Relaxed point defects in Zr3Ni2Hf3 (Amm2)

Each is one defect in a periodic cell, named by the atoms that it adds and removes. Nearby atoms may have rearranged, and its site needn't be the most stable one. Unless it was free, the lattice is the bulk crystal's, which may come from another functional.

One interstitial H atom (HHf15Ni10Zr15), relaxed in r2SCAN with the lattice free:
41
Lattice="9.0724 0 -0.0245 0.0148 8.0433 -5.3862 -0.0148 8.0433 5.3862" pbc="T T T"
Zr 1.811 8.031 -3.96
Zr 7.286 8.034 -3.971
Ni 0.022 6.425 -2.934
Ni 0.025 9.637 -2.941
Ni 4.53 8.021 -2.45
Ni 4.533 4.844 -2.447
Ni 4.527 11.256 -2.441
Hf 6.327 3.212 -1.533
Hf 6.302 6.437 -1.456
Hf 6.296 9.645 -1.468
Hf 6.296 12.866 -1.468
Hf 2.777 3.212 -1.445
Hf 2.778 6.429 -1.419
Hf 2.791 9.646 -1.435
Hf 2.791 12.865 -1.435
Zr 9.073 1.603 -0.89
Zr 9.073 4.821 -0.89
Zr 0.004 8.039 -0.871
Zr 0.005 11.256 -0.869
Zr 0.004 14.472 -0.871
H 5.583 3.212 0.312
Hf 4.511 1.565 0.841
Hf 4.511 4.859 0.841
Hf 4.547 8.038 0.813
Hf 4.547 14.473 0.813
Hf 4.575 11.256 0.855
Zr 1.808 3.212 1.423
Zr 7.314 3.212 1.426
Zr 1.796 6.437 1.426
Zr 7.271 6.433 1.415
Zr 7.287 9.65 1.384
Zr 1.809 9.657 1.423
Zr 1.809 12.854 1.423
Zr 7.287 12.861 1.384
Ni 0.01 4.831 2.446
Ni 0 11.256 2.444
Ni 0.007 8.043 2.452
Ni 4.515 6.447 2.936
Ni 4.518 9.624 2.94
Hf 6.288 8.03 3.931
Hf 2.763 8.038 3.967
